Relaxed structures: Pm-3m KMgF3(110) on R-3m RbNdO2(10-14)

4 cells of KMgF3(110) on 3 of RbNdO2(10-14), with [001] along [20-2-1]; the film is strained by −1.9% and −2.4% in the plane and +1.6% along its normal. The learned potential PET-MAD placed the film on the substrate, for up to three pairs of terminations. DFT then relaxed up to 6 Å on each side of the interface, with the rest of the substrate held and the rest of the film rigid, and the same atoms of each slab alone.

The interface (84 F, 28 K, 28 Mg, 21 Nd, 42 O and 21 Rb atoms), relaxed in r2SCAN+rVV10:
224
Lattice="0 7.7528 0 -10.9017 0 0 0 0 51.84" pbc="T T F"
Rb -10.897 5.156 6.631
Rb -7.263 5.156 6.631
Rb -3.629 5.156 6.631
O -9.087 7.481 6.858
O -5.453 7.481 6.858
O -1.819 7.481 6.858
Nd -7.27 1.206 6.981
Nd -3.636 1.206 6.981
Nd -0.003 1.206 6.981
O -9.086 2.878 7.174
O -5.452 2.878 7.174
O -1.818 2.878 7.174
O -10.9 1.465 9.33
O -7.267 1.465 9.33
O -3.633 1.465 9.33
Nd -9.088 3.103 9.559
Nd -5.454 3.103 9.559
Nd -1.82 3.103 9.559
Rb -9.081 6.901 9.613
Rb -5.447 6.901 9.613
Rb -1.813 6.901 9.613
O -7.268 4.665 9.839
O -3.634 4.665 9.839
O 0 4.665 9.839
O -9.085 3.244 12.081
O -5.451 3.244 12.081
O -1.817 3.244 12.081
Rb -7.268 0.94 12.316
Rb -3.634 0.94 12.316
Rb 0 0.94 12.316
Nd -7.268 4.816 12.316
Nd -3.634 4.816 12.316
Nd 0 4.816 12.316
O -9.085 6.388 12.552
O -5.451 6.388 12.552
O -1.817 6.388 12.552
O -7.268 4.948 14.727
O -3.634 4.948 14.727
O 0 4.948 14.727
Rb -9.085 2.643 14.963
Rb -5.451 2.643 14.963
Rb -1.817 2.643 14.963
Nd -9.085 6.519 14.963
Nd -5.451 6.519 14.963
Nd -1.817 6.519 14.963
O -7.268 0.338 15.198
O -3.634 0.338 15.198
O 0 0.338 15.198
O -9.085 6.651 17.373
O -5.451 6.651 17.373
O -1.817 6.651 17.373
Nd -7.268 0.47 17.609
Nd -3.634 0.47 17.609
Nd 0 0.47 17.609
Rb -7.268 4.346 17.609
Rb -3.634 4.346 17.609
Rb 0 4.346 17.609
O -9.085 2.042 17.845
O -5.451 2.042 17.845
O -1.817 2.042 17.845
O -7.273 0.612 20.029
O -3.645 0.604 20.034
O -0.01 0.614 20.034
Rb -9.072 6.076 20.212
Nd -9.082 2.144 20.252
Nd -1.848 2.146 20.283
Nd -5.454 2.17 20.311
Rb -5.465 6.081 20.348
Rb -1.841 6.099 20.298
O -0.026 3.781 20.448
O -7.264 3.754 20.558
O -3.653 3.775 20.599
O -9.153 2.313 22.604
O -1.791 2.322 22.639
O -5.469 2.287 22.675
Nd -10.899 3.965 22.691
Nd -7.345 3.878 22.893
O -9.095 5.414 22.887
Rb -7.34 0.038 22.994
Nd -3.638 3.891 22.962
Rb -3.64 0.037 23.086
Rb -10.857 0.097 23.108
O -1.8 5.402 23.154
O -5.526 5.305 23.416
F -3.059 3.645 25.407
F -8.117 3.736 25.5
F -8.228 0.062 25.564
F -2.76 0.084 25.627
K -1.557 5.67 25.789
K -6.747 5.807 25.856
F -9.815 5.779 26.588
F -9.846 1.919 26.699
K -1.551 1.958 26.74
K -6.984 1.885 26.813
Mg -9.489 3.867 26.835
F -4.23 5.781 26.75
F -4.407 1.883 26.879
Mg -4.153 3.837 26.918
Mg -9.546 7.701 26.897
Mg -4.068 7.708 26.973
F -5.649 3.913 28.112
F -0.145 3.886 28.056
F -5.653 7.635 28.089
F -0.176 7.707 28.086
F -8.334 3.828 28.336
F -2.857 3.817 28.303
F -2.902 0.02 28.435
F -8.358 7.749 28.371
F -6.844 1.911 29.626
F -1.383 1.924 29.639
Mg -1.409 3.872 29.619
Mg -6.881 7.707 29.65
K -9.619 1.922 29.703
K -4.157 1.926 29.733
Mg -6.887 3.867 29.652
K -9.622 5.784 29.673
F -6.895 5.787 29.749
K -4.16 5.781 29.691
F -1.419 5.792 29.716
Mg -1.41 7.72 29.653
F -0.031 3.854 31.046
F -5.477 7.737 31.047
F -0.021 7.736 31.05
F -8.206 -0.001 31.121
F -8.218 3.831 31.111
F -5.49 3.846 31.058
F -2.764 3.844 31.094
F -2.742 7.746 31.136
F -9.597 1.918 32.513
K -6.871 1.918 32.513
F -4.146 1.918 32.513
K -1.42 1.918 32.513
Mg -9.597 3.856 32.513
Mg -4.146 3.856 32.513
F -9.597 5.794 32.513
K -6.871 5.794 32.513
F -4.146 5.794 32.513
K -1.42 5.794 32.513
Mg -9.597 7.733 32.513
Mg -4.146 7.733 32.513
F -8.234 3.856 33.932
F -5.508 3.856 33.932
F -2.783 3.856 33.932
F -0.058 3.856 33.932
F -8.234 7.733 33.932
F -5.508 7.733 33.932
F -2.783 7.733 33.932
F -0.058 7.733 33.932
K -9.597 1.918 35.351
F -6.871 1.918 35.351
K -4.146 1.918 35.351
F -1.42 1.918 35.351
Mg -6.871 3.856 35.351
Mg -1.42 3.856 35.351
K -9.597 5.794 35.351
F -6.871 5.794 35.351
K -4.146 5.794 35.351
F -1.42 5.794 35.351
Mg -6.871 7.733 35.351
Mg -1.42 7.733 35.351
F -8.234 3.856 36.77
F -5.508 3.856 36.77
F -2.783 3.856 36.77
F -0.058 3.856 36.77
F -8.234 7.733 36.77
F -5.508 7.733 36.77
F -2.783 7.733 36.77
F -0.058 7.733 36.77
F -9.597 1.918 38.189
K -6.871 1.918 38.189
F -4.146 1.918 38.189
K -1.42 1.918 38.189
Mg -9.597 3.856 38.189
Mg -4.146 3.856 38.189
F -9.597 5.794 38.189
K -6.871 5.794 38.189
F -4.146 5.794 38.189
K -1.42 5.794 38.189
Mg -9.597 7.733 38.189
Mg -4.146 7.733 38.189
F -8.234 3.856 39.608
F -5.508 3.856 39.608
F -2.783 3.856 39.608
F -0.058 3.856 39.608
F -8.234 7.733 39.608
F -5.508 7.733 39.608
F -2.783 7.733 39.608
F -0.058 7.733 39.608
K -9.626 1.915 41.008
F -6.867 1.918 41.035
K -4.175 1.915 41.008
F -1.416 1.918 41.035
Mg -6.877 3.857 41.044
Mg -1.426 3.857 41.044
K -9.626 5.792 41.008
F -6.867 5.794 41.035
K -4.175 5.792 41.008
F -1.416 5.794 41.035
Mg -6.877 7.733 41.044
Mg -1.426 7.733 41.044
F -8.327 3.857 42.346
F -2.877 3.857 42.346
F -8.327 7.733 42.346
F -2.877 7.733 42.346
F -5.615 3.857 42.579
F -0.165 3.857 42.579
F -5.615 7.733 42.579
F -0.165 7.733 42.579
Mg -9.544 3.857 43.819
Mg -4.093 3.857 43.819
Mg -9.544 7.734 43.819
Mg -4.093 7.734 43.819
F -9.837 1.919 43.96
F -4.386 1.919 43.96
F -9.837 5.796 43.96
F -4.386 5.796 43.96
K -6.992 1.922 44.063
K -1.541 1.922 44.063
K -6.992 5.798 44.063
K -1.541 5.798 44.063
F -8.204 3.858 45.112
F -2.753 3.858 45.112
F -8.204 7.735 45.112
F -2.753 7.735 45.112

The strained slab of Pm-3m KMgF3(110) alone (84 F, 28 K and 28 Mg atoms), relaxed in r2SCAN+rVV10:
140
Lattice="0 7.7528 0 -10.9017 0 0 0 0 33.6" pbc="T T F"
F -2.763 0 7.056
F -8.214 3.874 7.056
F -2.763 3.872 7.056
F -8.215 7.752 7.056
K -7.019 1.936 8.086
K -1.568 1.936 8.09
K -7.019 5.814 8.083
K -1.567 5.813 8.079
F -9.855 1.936 8.202
F -4.405 1.935 8.202
F -9.855 5.812 8.199
F -4.404 5.812 8.198
Mg -9.572 3.874 8.327
Mg -4.122 3.874 8.327
Mg -9.573 7.75 8.327
Mg -4.122 7.75 8.327
F -5.652 3.875 9.56
F -0.201 3.875 9.56
F -5.652 7.748 9.56
F -0.201 7.749 9.56
F -8.374 3.873 9.816
F -2.923 3.873 9.816
F -8.374 7.748 9.816
F -2.923 7.748 9.816
K -9.652 1.934 11.14
F -6.9 1.934 11.111
K -4.202 1.934 11.139
F -1.449 1.934 11.111
Mg -6.909 3.873 11.101
Mg -1.458 3.873 11.101
K -9.654 5.81 11.14
F -6.901 5.811 11.114
K -4.204 5.811 11.139
F -1.449 5.811 11.114
Mg -6.909 7.749 11.101
Mg -1.458 7.749 11.101
F -5.519 3.872 12.506
F -0.068 3.872 12.506
F -5.519 7.749 12.506
F -0.068 7.749 12.506
F -8.241 3.871 12.567
F -2.79 3.871 12.567
F -8.241 7.749 12.567
F -2.79 7.749 12.567
F -9.628 1.933 13.961
K -6.902 1.933 13.961
F -4.177 1.933 13.961
K -1.452 1.933 13.961
Mg -9.628 3.871 13.961
Mg -4.177 3.871 13.961
F -9.628 5.81 13.961
K -6.902 5.81 13.961
F -4.177 5.81 13.961
K -1.452 5.81 13.961
Mg -9.628 7.748 13.961
Mg -4.177 7.748 13.961
F -8.265 3.871 15.38
F -5.54 3.871 15.38
F -2.814 3.871 15.38
F -0.089 3.871 15.38
F -8.265 7.748 15.38
F -5.54 7.748 15.38
F -2.814 7.748 15.38
F -0.089 7.748 15.38
K -9.628 1.933 16.799
F -6.902 1.933 16.799
K -4.177 1.933 16.799
F -1.452 1.933 16.799
Mg -6.902 3.871 16.799
Mg -1.452 3.871 16.799
K -9.628 5.81 16.799
F -6.902 5.81 16.799
K -4.177 5.81 16.799
F -1.452 5.81 16.799
Mg -6.902 7.748 16.799
Mg -1.452 7.748 16.799
F -8.265 3.871 18.218
F -5.54 3.871 18.218
F -2.814 3.871 18.218
F -0.089 3.871 18.218
F -8.265 7.748 18.218
F -5.54 7.748 18.218
F -2.814 7.748 18.218
F -0.089 7.748 18.218
F -9.628 1.933 19.637
K -6.902 1.933 19.637
F -4.177 1.933 19.637
K -1.452 1.933 19.637
Mg -9.628 3.871 19.637
Mg -4.177 3.871 19.637
F -9.628 5.81 19.637
K -6.902 5.81 19.637
F -4.177 5.81 19.637
K -1.452 5.81 19.637
Mg -9.628 7.748 19.637
Mg -4.177 7.748 19.637
F -8.265 3.871 21.056
F -5.54 3.871 21.056
F -2.814 3.871 21.056
F -0.089 3.871 21.056
F -8.265 7.748 21.056
F -5.54 7.748 21.056
F -2.814 7.748 21.056
F -0.089 7.748 21.056
K -9.658 1.93 22.456
F -6.898 1.933 22.484
K -4.207 1.93 22.456
F -1.448 1.933 22.484
Mg -6.908 3.872 22.493
Mg -1.457 3.872 22.493
K -9.658 5.807 22.456
F -6.898 5.81 22.484
K -4.207 5.807 22.456
F -1.448 5.81 22.484
Mg -6.908 7.748 22.493
Mg -1.457 7.748 22.493
F -8.359 3.872 23.794
F -2.908 3.872 23.794
F -8.359 7.748 23.794
F -2.908 7.748 23.794
F -5.647 3.872 24.027
F -0.196 3.872 24.027
F -5.647 7.748 24.027
F -0.196 7.748 24.027
Mg -9.575 3.873 25.267
Mg -4.124 3.873 25.267
Mg -9.575 7.749 25.267
Mg -4.124 7.749 25.267
F -9.869 1.935 25.408
F -4.418 1.935 25.408
F -9.869 5.811 25.408
F -4.418 5.811 25.408
K -7.023 1.937 25.511
K -1.573 1.937 25.511
K -7.023 5.813 25.511
K -1.573 5.813 25.511
F -8.235 3.873 26.561
F -2.784 3.873 26.561
F -8.235 7.75 26.561
F -2.784 7.75 26.561
